Relaxed point defects in PbSnO3 (R-3)

Each is one defect in a periodic cell, named by the atoms that it adds and removes. Nearby atoms may have rearranged, and its site needn't be the most stable one. Unless it was free, the lattice is the bulk crystal's, which may come from another functional.

One O vacancy (O35Pb12Sn12, charge +2), loosely relaxed in r2SCAN+rVV10:
59
Lattice="-2.7174 -7.8444 6.4071 -8.1521 1.5689 6.4071 -8.1521 -1.5689 -6.4071" pbc="T T T"
Pb -8.145 -1.517 -3.993
Pb -8.188 -4.669 -2.417
O -9.749 -1.826 -1.53
O -7.079 -2.945 -1.35
O -12.579 -3.149 -1.323
O -10.101 -4.904 -1.169
O -4.376 -1.65 -1.059
O -10.019 -7.903 -0.861
Sn -10.78 -3.205 -0.249
Sn -13.526 -1.776 -0.204
Sn -8.105 -1.557 -0.217
Sn -5.424 -3.142 -0.111
Sn -10.897 -6.316 0.169
Sn -2.758 -1.561 0.227
O -11.765 -1.687 0.811
O -6.234 -4.744 0.938
O -9.1 -2.987 0.878
O -8.924 -0.022 0.866
O -6.465 -1.748 1.011
O -9.07 -6.493 1.14
O -11.515 -4.614 1.115
O -3.792 -3.055 1.192
O -14.515 -2.801 1.259
O -3.531 0.008 1.347
O -1.037 -1.686 1.409
O -11.949 -7.625 1.456
Pb -10.81 -0.028 2.044
Pb -8.141 -4.621 2.131
Pb -13.454 -4.624 2.335
Pb -5.626 -0.086 2.271
Pb -13.695 -7.814 4.059
Pb -7.953 -7.751 4.172
Pb -5.556 -3.402 4.199
Pb -10.72 -2.996 4.196
O -15.247 -4.857 5.024
O -10.068 -7.809 5.079
O -12.561 -6.1 5.081
O -12.771 -3.119 5.181
O -15.761 -7.874 5.313
O -9.809 -4.733 5.323
O -7.133 -6.042 5.411
O -4.453 -4.91 5.471
O -7.352 -3.065 5.531
O -9.858 -1.36 5.492
O -7.245 -0.064 5.462
O -4.7 -7.832 5.551
Sn -10.836 -6.262 6.24
Sn -16.269 -6.124 6.18
Sn -13.535 -4.704 6.264
Sn -5.483 -6.269 6.628
Sn -8.155 -4.66 6.588
Sn -8.17 -1.515 6.626
O -14.594 -6.185 7.329
O -11.882 -4.92 7.439
O -9.202 -6.171 7.518
O -8.891 -3.099 7.747
O -6.446 -4.832 7.76
Pb -10.988 -3.235 8.689
Pb -11.045 -6.317 10.663

One O vacancy (O35Pb12Sn12, charge +1, atomic moments summing to 0.6 μB), loosely relaxed in r2SCAN+rVV10:
59
Lattice="-2.7174 -7.8444 6.4071 -8.1521 1.5689 6.4071 -8.1521 -1.5689 -6.4071" pbc="T T T"
Pb -7.9 -1.543 -4.365
Pb -8.221 -4.607 -2.351
O -7.141 -2.964 -1.214
O -9.86 -1.774 -1.184
O -10.142 -4.763 -1.121
O -12.623 -3.057 -1.098
O -4.413 -1.685 -1.104
Sn -5.43 -3.142 -0.063
Sn -10.885 -6.296 0.048
Sn -10.849 -3.168 -0.017
Sn -13.563 -1.602 -0.033
Sn -8.136 -1.578 -0.046
Sn -2.736 -1.556 0.104
O -6.198 -4.732 1.026
O -8.895 -0.004 1.049
O -9.102 -6.531 1.081
O -9.114 -3.014 1.088
O -3.74 -3.026 1.147
O -11.837 -1.687 1.091
O -6.424 -1.733 1.086
O -11.866 -7.711 1.21
O -11.546 -4.704 1.186
O -14.589 -2.872 1.24
O -0.995 -1.671 1.238
O -3.495 0.012 1.213
Pb -8.13 -4.745 2.187
Pb -10.844 0.048 2.175
Pb -13.55 -4.676 2.312
Pb -5.51 -0.033 2.268
Pb -13.511 -7.913 4.059
Pb -8.092 -7.808 4.188
Pb -5.488 -3.199 4.194
Pb -10.785 -3.072 4.166
O -15.286 -4.819 5.101
O -15.594 -7.886 5.215
O -10.12 -7.844 5.211
O -12.579 -6.131 5.172
O -12.812 -3.129 5.212
O -18.11 -6.207 5.288
O -9.849 -4.791 5.315
O -4.714 -7.839 5.37
O -7.177 -6.1 5.352
O -4.466 -4.855 5.357
O -7.391 -3.11 5.407
O -9.867 -1.382 5.37
O -7.203 -0.094 5.366
Sn -16.271 -6.217 6.174
Sn -10.861 -6.273 6.332
Sn -13.569 -4.706 6.308
Sn -5.46 -6.273 6.48
Sn -8.159 -4.685 6.516
Sn -8.165 -1.547 6.502
O -14.607 -6.166 7.377
O -11.894 -4.894 7.486
O -9.185 -6.142 7.554
O -6.423 -4.854 7.64
O -8.892 -3.11 7.649
Pb -10.941 -3.194 8.667
Pb -10.978 -6.33 10.556

One Pb vacancy (O36Pb11Sn12, charge -2), loosely relaxed in r2SCAN+rVV10:
59
Lattice="-2.7174 -7.8444 6.4071 -8.1521 1.5689 6.4071 -8.1521 -1.5689 -6.4071" pbc="T T T"
Pb -8.211 -4.607 -2.356
O -7.165 -2.951 -1.196
O -9.873 -1.754 -1.179
O -10.166 -4.757 -1.141
O -12.638 -2.978 -1.084
O -4.395 -1.672 -1.124
Sn -5.437 -3.109 -0.095
Sn -10.862 -3.159 -0.043
Sn -8.166 -1.557 -0.04
Sn -10.887 -6.309 0.107
Sn -2.689 -1.579 0.135
Sn -13.573 -1.534 0.13
O -6.175 -4.684 1.015
O -9.074 -6.373 1.101
O -9.111 -3.006 1.083
O -3.788 -3.035 1.125
O -11.762 -1.735 1.139
O -6.436 -1.701 1.076
O -8.929 0.026 1.059
O -11.554 -4.654 1.17
O -14.535 -3.06 1.183
O -3.537 0.005 1.172
O -12.026 -7.468 1.299
O -1.12 -1.973 1.342
O -13.992 0.05 1.291
Pb -8.093 -4.699 2.199
Pb -5.515 0.013 2.237
Pb -10.911 0.061 2.206
Pb -13.536 -4.802 2.27
Pb -13.55 -7.935 4.025
Pb -8.201 -7.889 4.072
Pb -10.814 -3.057 4.103
Pb -5.44 -3.12 4.201
O -12.852 -3.104 5.15
O -15.552 -7.878 5.235
O -10.159 -7.851 5.216
O -12.612 -6.134 5.162
O -9.864 -4.856 5.175
O -15.346 -4.85 5.197
O -7.142 -6.151 5.262
O -4.452 -4.837 5.284
O -7.431 -3.101 5.296
O -9.868 -1.392 5.29
O -4.649 -7.855 5.418
O -18.079 -6.192 5.379
O -7.18 -0.097 5.434
Sn -10.898 -6.265 6.3
Sn -13.593 -4.676 6.277
Sn -16.277 -6.299 6.401
Sn -8.166 -4.726 6.357
Sn -5.432 -6.264 6.474
Sn -8.164 -1.561 6.519
O -11.843 -4.791 7.391
O -9.187 -6.163 7.453
O -14.505 -6.05 7.477
O -6.51 -4.854 7.549
O -8.926 -3.219 7.525
Pb -10.884 -3.148 8.635
Pb -10.888 -6.308 10.673

One Sn vacancy (O36Pb12Sn11, charge -4), loosely relaxed in r2SCAN+rVV10:
59
Lattice="-2.7174 -7.8444 6.4071 -8.1521 1.5689 6.4071 -8.1521 -1.5689 -6.4071" pbc="T T T"
Pb -8.16 -1.569 -3.947
Pb -8.108 -4.731 -2.259
O -10.07 -1.764 -1.512
O -7.073 -3.073 -1.399
O -10.094 -4.731 -1.113
O -12.644 -3.03 -1.105
O -4.482 -1.647 -1.027
Sn -10.708 -3.027 -0.096
Sn -5.627 -3.059 -0.019
Sn -13.569 -1.576 0.026
Sn -10.868 -6.246 0.051
Sn -2.753 -1.599 0.071
O -11.683 -4.662 1.047
O -11.806 -1.664 1.043
O -6.22 -4.716 1.099
O -3.698 -3.092 1.088
O -14.585 -2.994 1.147
O -11.875 -7.681 1.192
O -9.149 -6.422 1.193
O -0.995 -1.733 1.176
O -14.318 -0.014 1.19
O -3.434 0.013 1.179
O -9.316 -3.078 1.322
O -8.828 0.214 1.395
O -6.225 -1.868 1.476
Pb -13.552 -4.723 2.221
Pb -8.181 -4.602 2.259
Pb -10.765 -0.03 2.251
Pb -5.498 -0.03 2.259
Pb -13.671 -7.832 4.105
Pb -8.135 -7.829 4.096
Pb -5.414 -3.136 4.125
Pb -10.917 -3.118 4.162
O -10.106 -7.659 4.916
O -7.113 -6.109 5.243
O -7.421 -3.108 5.248
O -4.685 -7.888 5.315
O -15.634 -7.835 5.291
O -12.637 -6.169 5.301
O -15.296 -4.886 5.304
O -4.393 -4.919 5.259
O -9.912 -4.796 5.278
O -12.856 -3.116 5.302
O -9.884 -1.406 5.29
O -7.17 -0.126 5.301
O -18.03 -6.13 5.352
Sn -10.863 -6.469 6.33
Sn -8.17 -4.716 6.348
Sn -5.415 -6.29 6.41
Sn -13.546 -4.694 6.428
Sn -8.158 -1.556 6.41
Sn -16.295 -6.273 6.47
O -9.1 -6.182 7.424
O -11.786 -4.822 7.467
O -6.416 -4.814 7.471
O -8.861 -3.152 7.52
O -14.546 -6.131 7.563
Pb -10.863 -3.167 8.615
Pb -10.866 -6.254 10.572

One Sn vacancy (O36Pb12Sn11, charge -3, atomic moments summing to 0.9 μB), relaxed in r2SCAN+rVV10:
59
Lattice="-2.7174 -7.8444 6.4071 -8.1521 1.5689 6.4071 -8.1521 -1.5689 -6.4071" pbc="T T T"
Pb -8.172 -1.57 -3.958
Pb -8.109 -4.73 -2.244
O -10.047 -1.749 -1.482
O -7.08 -3.068 -1.381
O -10.088 -4.726 -1.11
O -12.64 -3.012 -1.102
O -4.477 -1.647 -1.048
Sn -10.724 -3.03 -0.096
Sn -5.612 -3.06 -0.02
Sn -13.58 -1.571 0.04
Sn -10.868 -6.243 0.057
Sn -2.745 -1.595 0.067
O -6.212 -4.718 1.103
O -11.66 -4.646 1.058
O -3.71 -3.084 1.076
O -14.586 -3.001 1.149
O -11.807 -1.661 1.053
O -11.881 -7.667 1.203
O -9.145 -6.411 1.199
O -0.998 -1.743 1.183
O -14.308 -0.007 1.213
O -3.44 0.012 1.169
O -9.295 -3.046 1.307
O -8.83 0.174 1.35
O -6.245 -1.862 1.461
Pb -13.551 -4.727 2.221
Pb -8.167 -4.599 2.237
Pb -10.764 -0.031 2.227
Pb -5.492 -0.026 2.244
Pb -13.69 -7.84 4.117
Pb -8.128 -7.828 4.123
Pb -5.415 -3.131 4.136
Pb -10.912 -3.114 4.172
O -10.107 -7.714 4.944
O -7.11 -6.108 5.236
O -9.901 -4.828 5.248
O -7.429 -3.111 5.242
O -4.681 -7.882 5.317
O -15.637 -7.833 5.304
O -12.642 -6.179 5.288
O -15.301 -4.885 5.311
O -4.395 -4.903 5.268
O -12.858 -3.119 5.299
O -9.885 -1.405 5.287
O -7.172 -0.122 5.312
O -18.036 -6.13 5.364
Sn -10.863 -6.461 6.317
Sn -8.167 -4.716 6.347
Sn -5.413 -6.285 6.411
Sn -13.548 -4.7 6.421
Sn -8.16 -1.559 6.41
Sn -16.302 -6.27 6.478
O -9.104 -6.19 7.414
O -11.781 -4.836 7.446
O -6.422 -4.82 7.474
O -8.874 -3.158 7.511
O -14.548 -6.125 7.57
Pb -10.87 -3.168 8.602
Pb -10.861 -6.25 10.585

One interstitial O atom (O37Pb12Sn12, charge -2), loosely relaxed in r2SCAN+rVV10:
61
Lattice="-2.7174 -7.8444 6.4071 -8.1521 1.5689 6.4071 -8.1521 -1.5689 -6.4071" pbc="T T T"
Pb -8.144 -1.655 -4.191
Pb -8.275 -4.68 -2.267
O -4.522 -1.649 -1.205
O -10.2 -4.713 -1.092
O -12.62 -2.966 -1.145
O -7.231 -3.033 -1.073
O -9.917 -1.766 -1.081
Sn -5.451 -3.119 -0.065
Sn -2.739 -1.55 -0.129
Sn -13.608 -1.524 -0.019
Sn -10.919 -6.267 0.07
Sn -10.942 -3.162 0.057
Sn -8.207 -1.625 0.079
O -3.729 -2.952 1.025
O -11.853 -7.767 1.142
O -9.147 -6.38 1.131
O -6.158 -4.687 1.119
O -14.606 -2.84 1.127
O -1.066 -1.777 1.105
O -11.874 -1.656 1.111
O -6.436 -1.721 1.148
O -3.458 -0.044 1.093
O -14.333 0.062 1.109
O -11.706 -4.71 1.158
O -9.201 -3.027 1.204
O -8.934 -0.014 1.152
Pb -5.415 0.004 2.225
Pb -13.949 -4.685 2.298
Pb -8.121 -4.715 2.275
Pb -10.924 0.024 2.287
Pb -13.587 -7.902 4.147
Pb -8.287 -7.66 4.168
Pb -5.415 -3.148 4.166
Pb -10.737 -3.197 4.328
O -9.717 -5.311 5.017
O -9.748 -1.056 4.963
O -15.592 -7.809 5.231
O -4.724 -7.764 5.226
O -15.353 -4.806 5.245
O -12.89 -3.145 5.231
O -10.228 -7.976 5.286
O -12.666 -6.166 5.252
O -18.087 -6.109 5.293
O -7.181 -6.097 5.335
O -4.467 -4.83 5.314
O -7.355 -3.163 5.332
O -7.168 -0.132 5.272
Sn -10.903 -6.334 6.34
Sn -5.452 -6.278 6.409
Sn -16.337 -6.232 6.359
Sn -13.611 -4.696 6.39
O -9.843 -3.165 6.384
Sn -8.215 -1.623 6.402
Sn -8.219 -4.663 6.504
O -14.628 -6.096 7.509
O -11.881 -4.911 7.48
O -9.229 -6.118 7.574
O -6.435 -5.008 7.616
O -8.148 -3.134 8.078
Pb -10.709 -3.135 8.424
Pb -10.896 -6.301 10.546

One interstitial O atom (O37Pb12Sn12, charge -1, atomic moments summing to 0.9 μB), loosely relaxed in r2SCAN+rVV10:
61
Lattice="-2.7174 -7.8444 6.4071 -8.1521 1.5689 6.4071 -8.1521 -1.5689 -6.4071" pbc="T T T"
Pb -8.167 -1.653 -4.182
Pb -8.292 -4.695 -2.253
O -4.499 -1.675 -1.223
O -9.935 -7.664 -1.093
O -10.206 -4.709 -1.052
O -12.624 -2.975 -1.108
O -7.237 -3.03 -1.102
O -9.923 -1.755 -1.081
Sn -5.457 -3.126 -0.092
Sn -2.739 -1.556 -0.118
Sn -13.609 -1.526 0.004
Sn -10.916 -6.264 0.1
Sn -10.932 -3.146 0.072
Sn -8.201 -1.612 0.058
O -3.742 -2.964 1.017
O -6.147 -4.688 1.099
O -14.628 -2.891 1.109
O -1.057 -1.784 1.091
O -6.431 -1.727 1.117
O -14.345 0.049 1.127
O -8.917 -0.002 1.134
O -3.466 -0.037 1.077
O -11.875 -7.748 1.16
O -9.149 -6.387 1.161
O -11.692 -4.696 1.214
O -9.193 -3.009 1.208
O -11.885 -1.674 1.152
Pb -13.802 -4.687 2.249
Pb -5.429 -0.009 2.207
Pb -8.101 -4.707 2.272
Pb -10.896 0.037 2.28
Pb -13.608 -7.901 4.147
Pb -8.26 -7.729 4.144
Pb -5.412 -3.133 4.185
Pb -10.756 -3.184 4.289
O -9.75 -5.214 5.033
O -9.778 -1.122 4.981
O -4.699 -7.783 5.233
O -12.661 -6.158 5.232
O -12.874 -3.153 5.21
O -10.219 -7.956 5.257
O -15.596 -7.817 5.258
O -7.166 -6.116 5.284
O -15.364 -4.813 5.251
O -4.458 -4.815 5.328
O -7.372 -3.161 5.333
O -7.155 -0.118 5.253
Sn -10.9 -6.328 6.324
Sn -8.201 -1.578 6.345
Sn -5.446 -6.281 6.392
Sn -16.34 -6.238 6.382
Sn -13.617 -4.703 6.371
Sn -8.205 -4.71 6.443
O -9.742 -3.144 6.565
O -14.622 -6.095 7.515
O -9.212 -6.132 7.536
O -11.885 -4.901 7.461
O -6.44 -4.961 7.564
O -8.264 -3.182 8.094
Pb -10.877 -3.135 8.497
Pb -10.869 -6.259 10.547

One interstitial Pb atom (O36Pb13Sn12, charge +4), loosely relaxed in r2SCAN+rVV10:
61
Lattice="-2.7174 -7.8444 6.4071 -8.1521 1.5689 6.4071 -8.1521 -1.5689 -6.4071" pbc="T T T"
Pb -8.287 -1.558 -4.151
Pb -8.213 -4.835 -2.213
O -12.563 -3.027 -1.16
O -7.115 -3.049 -1.221
O -4.447 -1.812 -1.178
O -10.142 -4.776 -1.15
O -9.888 -1.728 -1.149
Sn -13.544 -1.594 -0.116
Sn -8.14 -1.602 -0.071
Sn -2.701 -1.539 -0.074
Sn -10.846 -3.178 -0.024
Sn -10.836 -6.319 0.058
Sn -5.481 -3.154 0.057
O -3.537 -3.271 0.866
O -3.475 -0.036 1.046
O -11.909 -7.708 1.146
O -11.555 -4.73 1.136
O -6.124 -4.746 1.132
O -9.11 -3.011 1.057
O -6.411 -1.706 1.094
O -1.005 -1.748 1.068
O -8.79 0.012 1.061
O -9.125 -6.48 1.22
O -14.526 -2.99 1.179
O -11.878 -1.757 1.167
O -14.276 -0.115 1.224
Pb -10.645 -0.054 2.249
Pb -5.443 0.044 2.213
Pb -13.467 -4.91 2.259
Pb -8.209 -4.658 2.303
Pb -13.485 -1.645 3.088
Pb -13.617 -7.874 4.137
Pb -8.091 -7.77 4.077
Pb -5.426 -3.166 4.148
O -10.113 -7.913 5.138
O -9.794 -4.902 5.062
O -12.9 -3.156 5.134
O -9.821 -1.396 5.119
O -4.683 -7.866 5.185
O -7.114 -6.104 5.187
O -7.137 -0.147 5.242
O -15.56 -7.829 5.296
O -12.612 -6.145 5.276
O -15.338 -4.894 5.336
O -4.381 -4.869 5.25
O -18.012 -6.193 5.357
O -7.33 -3.13 5.362
Pb -10.833 -3.163 5.621
Sn -10.824 -6.356 6.241
Sn -5.4 -6.297 6.327
Sn -13.633 -4.779 6.431
Sn -8.075 -4.748 6.37
Sn -8.078 -1.536 6.396
Sn -16.29 -6.323 6.5
O -11.667 -4.612 7.223
O -9.169 -3.151 7.271
O -9.147 -6.135 7.404
O -6.415 -4.926 7.53
O -14.509 -6.195 7.603
Pb -10.866 -3.191 8.924
Pb -10.808 -6.266 10.555

One interstitial Pb atom (O36Pb13Sn12, charge +2), relaxed in r2SCAN+rVV10:
61
Lattice="-2.7174 -7.8444 6.4071 -8.1521 1.5689 6.4071 -8.1521 -1.5689 -6.4071" pbc="T T T"
Pb -8.291 -1.549 -4.174
Pb -8.272 -4.81 -2.22
O -7.132 -3.022 -1.178
O -4.472 -1.776 -1.216
O -10.148 -4.743 -1.076
O -12.57 -3.029 -1.116
O -9.9 -1.72 -1.091
Sn -13.577 -1.586 -0.099
Sn -2.717 -1.596 -0.055
Sn -10.868 -3.157 0.039
Sn -8.146 -1.58 -0.017
Sn -10.872 -6.305 0.059
Sn -5.433 -3.151 0.067
O -3.478 -0.03 1.035
O -11.921 -7.715 1.14
O -6.152 -4.733 1.131
O -9.123 -3.005 1.126
O -3.686 -3.006 1.103
O -6.423 -1.706 1.108
O -0.996 -1.704 1.091
O -8.847 0.012 1.102
O -9.141 -6.467 1.196
O -11.591 -4.726 1.183
O -14.537 -2.962 1.187
O -11.904 -1.716 1.195
O -14.293 -0.074 1.202
Pb -13.576 -4.878 2.239
Pb -5.406 0.005 2.229
Pb -10.728 0.076 2.24
Pb -8.129 -4.715 2.256
Pb -13.59 -1.588 3.159
Pb -13.591 -7.868 4.158
Pb -8.178 -7.722 4.15
Pb -10.75 -3.201 4.16
Pb -5.43 -3.168 4.158
O -10.153 -7.86 5.23
O -4.709 -7.881 5.194
O -12.597 -6.123 5.231
O -7.169 -6.084 5.241
O -12.877 -3.111 5.204
O -15.568 -7.835 5.283
O -15.338 -4.867 5.3
O -9.817 -4.874 5.251
O -4.418 -4.861 5.284
O -7.369 -3.141 5.337
O -9.858 -1.463 5.269
O -7.162 -0.163 5.265
O -18.041 -6.182 5.363
Sn -5.436 -6.312 6.325
Sn -10.858 -6.276 6.354
Sn -13.585 -4.715 6.381
Sn -8.139 -1.573 6.419
Sn -16.296 -6.294 6.452
Sn -8.138 -4.701 6.455
O -14.545 -6.142 7.537
O -9.145 -6.149 7.512
O -6.41 -4.934 7.539
O -11.834 -4.83 7.463
O -8.864 -3.127 7.578
Pb -10.878 -3.161 8.655
Pb -10.833 -6.26 10.543

One interstitial Pb atom (O36Pb13Sn12, charge +3, atomic moments summing to 0.9 μB), loosely relaxed in r2SCAN+rVV10:
61
Lattice="-2.7174 -7.8444 6.4071 -8.1521 1.5689 6.4071 -8.1521 -1.5689 -6.4071" pbc="T T T"
Pb -8.34 -1.641 -4.166
Pb -8.278 -4.84 -2.14
O -4.469 -1.824 -1.269
O -7.189 -3.068 -1.107
O -12.527 -3.026 -1.072
O -10.112 -4.752 -0.965
O -9.918 -1.724 -0.997
Sn -2.697 -1.563 -0.16
Sn -13.554 -1.59 -0.074
Sn -8.145 -1.601 0.033
Sn -10.86 -3.172 0.135
Sn -5.461 -3.165 0.051
Sn -10.838 -6.313 0.178
O -3.535 -3.23 0.763
O -3.469 -0.072 1.003
O -14.577 -3.008 1.129
O -6.376 -1.715 1.125
O -8.774 0.053 1.127
O -11.932 -7.73 1.218
O -6.049 -4.749 1.183
O -9.137 -2.947 1.24
O -14.307 -0.104 1.244
O -9.117 -6.487 1.321
O -11.572 -4.735 1.286
O -11.933 -1.761 1.287
Pb -5.42 0.065 2.184
Pb -13.579 -4.91 2.268
Pb -8.119 -4.654 2.342
Pb -10.647 -0.011 2.306
Pb -13.587 -1.625 3.131
Pb -8.172 -7.732 4.07
Pb -13.605 -7.931 4.196
Pb -5.288 -3.167 4.168
O -9.686 -5.117 4.95
Pb -10.814 -3.208 5.026
O -9.736 -1.258 4.983
O -13.085 -3.163 5.087
O -10.153 -7.964 5.178
O -4.652 -7.833 5.176
O -12.625 -6.172 5.248
O -7.067 -6.122 5.16
O -7.291 -3.15 5.241
O -7.088 -0.116 5.196
O -15.537 -7.824 5.36
O -15.375 -4.893 5.381
O -4.364 -4.833 5.365
O -18.022 -6.181 5.464
Sn -10.823 -6.352 6.235
Sn -5.397 -6.307 6.345
Sn -8.075 -4.751 6.292
Sn -8.078 -1.545 6.269
Sn -13.616 -4.764 6.407
Sn -16.284 -6.316 6.565
O -11.643 -4.61 7.08
O -9.16 -3.152 7.063
O -9.131 -6.123 7.391
O -9.156 -0.21 7.409
O -6.454 -4.943 7.52
O -14.492 -6.158 7.627
Pb -10.814 -3.17 8.602
Pb -10.772 -6.177 10.568

One interstitial Pb atom (O36Pb13Sn12, charge +1, atomic moments summing to 0.6 μB), relaxed in r2SCAN+rVV10:
61
Lattice="-2.7174 -7.8444 6.4071 -8.1521 1.5689 6.4071 -8.1521 -1.5689 -6.4071" pbc="T T T"
Pb -8.24 -1.582 -4.156
Pb -8.21 -4.769 -2.233
O -12.564 -3.017 -1.229
O -10.145 -4.741 -1.114
O -9.842 -1.73 -1.138
O -4.52 -1.732 -1.081
O -7.16 -3.063 -1.015
Sn -13.568 -1.58 -0.176
Sn -10.871 -6.298 0.028
Sn -10.867 -3.151 -0.036
Sn -8.146 -1.587 0.047
Sn -2.723 -1.596 -0.003
Sn -5.442 -3.159 0.154
O -11.864 -1.678 1.021
O -11.895 -7.704 1.123
O -11.614 -4.708 1.127
O -14.493 -3.006 1.058
O -0.97 -1.724 1.095
O -14.291 -0.076 1.12
O -8.857 0.008 1.128
O -3.45 -0.014 1.097
O -9.141 -6.462 1.155
O -6.136 -4.756 1.224
O -9.177 -2.998 1.156
O -3.677 -3.002 1.174
O -6.436 -1.718 1.218
Pb -13.579 -4.825 2.206
Pb -10.797 0.03 2.245
Pb -8.179 -4.726 2.266
Pb -5.402 0.027 2.273
Pb -13.593 -1.583 3.181
Pb -13.544 -7.853 4.144
Pb -10.797 -3.167 4.144
Pb -5.44 -3.191 4.116
Pb -8.169 -7.763 4.187
O -4.732 -7.889 5.226
O -15.584 -7.817 5.188
O -7.176 -0.165 5.206
O -10.126 -7.877 5.281
O -18.043 -6.163 5.31
O -12.592 -6.124 5.265
O -7.167 -6.11 5.26
O -9.837 -4.886 5.265
O -4.428 -4.873 5.262
O -15.313 -4.844 5.307
O -7.402 -3.156 5.278
O -12.876 -3.103 5.284
O -9.888 -1.449 5.276
Sn -16.298 -6.295 6.401
Sn -10.856 -6.283 6.381
Sn -5.428 -6.306 6.353
Sn -13.579 -4.716 6.426
Sn -8.147 -4.704 6.433
Sn -8.135 -1.575 6.375
O -14.567 -6.165 7.525
O -9.136 -6.138 7.534
O -6.411 -4.903 7.525
O -11.828 -4.845 7.508
O -8.843 -3.122 7.556
Pb -10.83 -3.169 8.674
Pb -10.885 -6.259 10.531

One interstitial Sn atom (O36Pb12Sn13, charge +4), loosely relaxed in r2SCAN+rVV10:
61
Lattice="-2.7174 -7.8444 6.4071 -8.1521 1.5689 6.4071 -8.1521 -1.5689 -6.4071" pbc="T T T"
Pb -8.166 -1.55 -4.161
Pb -8.053 -4.608 -2.273
O -10.181 -4.779 -1.221
O -12.647 -2.981 -1.098
O -9.833 -1.709 -1.096
O -4.462 -1.698 -1.063
O -7.19 -2.986 -1.042
Sn -10.874 -3.147 -0.152
Sn -5.462 -3.099 0.033
Sn -2.711 -1.521 -0.001
Sn -10.861 -6.271 0.122
Sn -13.582 -1.57 0.092
Sn -8.169 -1.567 0.135
O -11.898 -7.702 1.085
O -9.094 -6.434 1.082
O -6.15 -4.716 1.089
O -3.601 -3.153 1.079
O -0.973 -1.68 1.068
O -14.35 0.041 1.09
O -3.43 0.043 1.077
O -11.553 -4.635 1.198
O -14.603 -3.006 1.213
O -9.23 -3.046 1.211
O -11.811 -1.793 1.224
O -6.423 -1.738 1.237
O -8.895 0.035 1.237
Pb -8.013 -4.85 2.27
Pb -13.674 -4.81 2.264
Pb -5.37 0.06 2.253
Pb -10.929 0.155 2.275
Pb -10.835 -3.105 3.083
Pb -2.738 -4.741 3.273
Pb -5.574 -3.012 4.132
Pb -13.567 -7.856 4.158
Pb -8.213 -7.91 4.158
O -4.69 -7.884 5.172
O -18.069 -6.058 5.17
O -7.163 -6.11 5.174
O -15.281 -4.844 5.19
O -4.357 -4.806 5.184
O -15.531 -7.89 5.316
O -10.15 -7.889 5.335
O -12.611 -6.17 5.349
O -9.978 -4.704 5.328
O -12.668 -3.126 5.338
O -7.434 -3.132 5.324
O -9.971 -1.579 5.333
O -7.116 -0.21 5.28
Sn -16.304 -6.278 6.31
Sn -5.414 -6.279 6.27
Sn -10.872 -6.328 6.414
Sn -13.615 -4.721 6.382
Sn -8.122 -4.749 6.381
Sn -10.868 -3.136 6.389
Sn -8.123 -1.557 6.434
O -14.624 -6.062 7.54
O -9.123 -6.146 7.48
O -6.392 -4.862 7.451
O -11.76 -4.688 7.473
O -9.08 -3.152 7.475
Pb -10.812 -6.43 10.536

One interstitial Sn atom (O36Pb12Sn13, charge +2), loosely relaxed in r2SCAN+rVV10:
61
Lattice="-2.7174 -7.8444 6.4071 -8.1521 1.5689 6.4071 -8.1521 -1.5689 -6.4071" pbc="T T T"
Pb -8.378 -1.575 -4.259
Pb -8.091 -4.747 -2.097
O -12.443 -3.03 -1.252
O -4.493 -1.784 -1.156
O -10.04 -4.727 -1.02
O -7.22 -3.038 -0.916
O -9.9 -1.643 -0.885
Sn -13.544 -1.599 -0.386
Sn -2.707 -1.627 -0.128
Sn -10.843 -6.333 -0.008
Sn -10.854 -3.182 0.074
Sn -5.429 -3.153 0.112
Sn -8.145 -1.579 0.222
O -11.916 -7.769 0.985
O -14.472 -2.968 0.986
O -3.37 -0.018 0.956
O -11.666 -4.778 1.103
O -3.637 -2.981 1.131
O -14.319 -0.203 1.099
O -9.197 -6.55 1.25
O -12.034 -1.737 1.161
O -6.122 -4.688 1.341
O -9.225 -2.973 1.326
O -6.355 -1.694 1.251
O -8.776 0.049 1.347
Pb -13.64 -4.949 2.151
Pb -5.248 0.057 2.217
Pb -8.191 -4.779 2.359
Pb -10.735 0.021 2.391
Sn -13.662 -1.668 2.585
Pb -5.361 -3.198 3.997
Pb -8.302 -7.902 4.18
Pb -10.958 -3.27 4.191
Pb -13.42 -7.811 4.263
O -4.721 -7.948 5.018
O -7.132 -0.21 5.036
O -7.2 -6.162 5.118
O -4.329 -4.926 5.11
O -15.485 -7.764 5.248
O -7.355 -3.182 5.153
O -9.898 -1.512 5.161
O -17.947 -6.186 5.335
O -9.883 -4.891 5.278
O -10.197 -7.886 5.398
O -12.873 -3.178 5.42
O -12.601 -6.128 5.464
O -15.283 -4.815 5.486
Sn -5.413 -6.347 6.136
Sn -8.124 -1.599 6.216
Sn -8.115 -4.725 6.32
Sn -16.259 -6.296 6.502
Sn -10.832 -6.269 6.505
Sn -13.559 -4.703 6.63
O -6.352 -4.942 7.339
O -9.076 -0.148 7.327
O -9.052 -6.114 7.529
O -8.747 -3.117 7.453
O -14.576 -6.17 7.703
O -11.776 -4.838 7.679
Pb -10.691 -3.06 8.652
Pb -10.797 -6.175 10.421
